Computed properties of Ca2CN2O (R-3m)

This crystal was derived from Sr2CN2O (R-3m; itself a constructed crystal) by replacing Sr by Ca.

Method
VASP relaxed the cell in HSE06, with PBE PAW potentials (C, N, O, Ca_sv), a 520 eV cutoff, Gaussian smearing of 0.02 eV, 25% exact exchange screened at 0.2 1/Å, and energies, forces and stresses corrected to twice the k-points along each axis by r2SCAN's change. A copy was also relaxed with r2SCAN (VASP) and the machine-learned potential MACE-MPA-0.

Computing times, on virtual CPUs of a shared Intel Xeon server
Method | k-points | One run
HSE06 (VASP) | 4×4×4 | 6.6 min on 4 CPUs
r2SCAN (VASP) | 8×8×8 | 2 min on 1 CPU
MS1 (VASP) | 8×8×8 | 2.2 min on 1 CPU
r2SCAN50 (VASP) | 4×4×4 | 7 min on 2 CPUs
HSE06+BSE (VASP) | 7×7×7 | 11 min on 16 CPUs
MACE-MPA-0 | n/a | under 1 s on 1 CPU
One run is the wall time to compute the 6-atom cell from scratch, at fixed geometry with those k-points, plus any analysis of its bands, orbitals and charges, which differs between methods. Semilocal runs correct the energies, forces and stresses of HSE06 (VASP) for a coarse k-mesh, and a single run's time leaves them out. The time of a method with +BSE in its name includes its semilocal bands and screening, but not the run whose gap it borrows.

The formation energy's elemental references include diamond-cubic C. The HSE06 k-mesh is coarse, which can put its gap about 0.05 eV off.

Structure
The crystal is trigonal (R-3m). Its primitive cell in fractional coordinates:
a, b, c = 3.55, 3.55, 8.015 Å; α, β, γ = 90°, 102.8°, 120°
C 0 0 0
N 0.1052 0.0526 0.1578
N 0.8948 0.9474 0.8422
O 0 0.5 0.5
Ca 0.4506 0.2253 0.676
Ca 0.5494 0.7747 0.324

Properties
Property | Method and value
Band gap (eV) | HSE06 gives 5.05, r2SCAN gives 4.06
Formation energy (eV/atom) | HSE06 gives −1.614, r2SCAN gives −1.777, MACE-MPA-0 gives −1.622
Volume per atom (Å³) | HSE06 gives 14.10, r2SCAN gives 14.06, MACE-MPA-0 gives 14.68
Bulk modulus (GPa) | MACE-MPA-0 gives 72

In HSE06 the gap is indirect; the valence edge is mainly N p; the conduction edge is mainly Ca d. r2SCAN50 typically makes a semiconductor's gap 2.2 eV too wide. The hybrid r2SCAN50 in the program VASP disagrees on the band gap, giving 8.12 eV. PBEsol in the program Quantum ESPRESSO disagrees on the bulk modulus, giving 91 GPa. Excitons were added by the Bethe-Salpeter equation (HSE06+BSE, in VASP), on r2SCAN bands moved rigidly to the gap of HSE06. In tests, such excitons' binding energies lay 10 to 90% above those of published calculations. The ions are held still. In a polar crystal their screening weakens the real binding, at times severalfold if it is well under 1 eV. The equation's k-mesh and limited bands can put its refractive index 5% off, or 10% near the absorption edge. HSE06's gap is often 1 to 3 eV too narrow in a wide-gap crystal, and about 1 eV in a thin film, which puts the excitons too low by as much, and an index up to 15% too high. In HSE06+BSE, the lowest direct exciton's binding energy is 1.06 eV, the lowest bright exciton's energy is 4.45 eV and the mean refractive index at 589 nm is 1.92. The binding energy counts from the smallest direct gap, and that exciton is dark or weak.

Stability
At 0 K, PBEsol in the program Quantum ESPRESSO finds no imaginary vibration at the zone centre.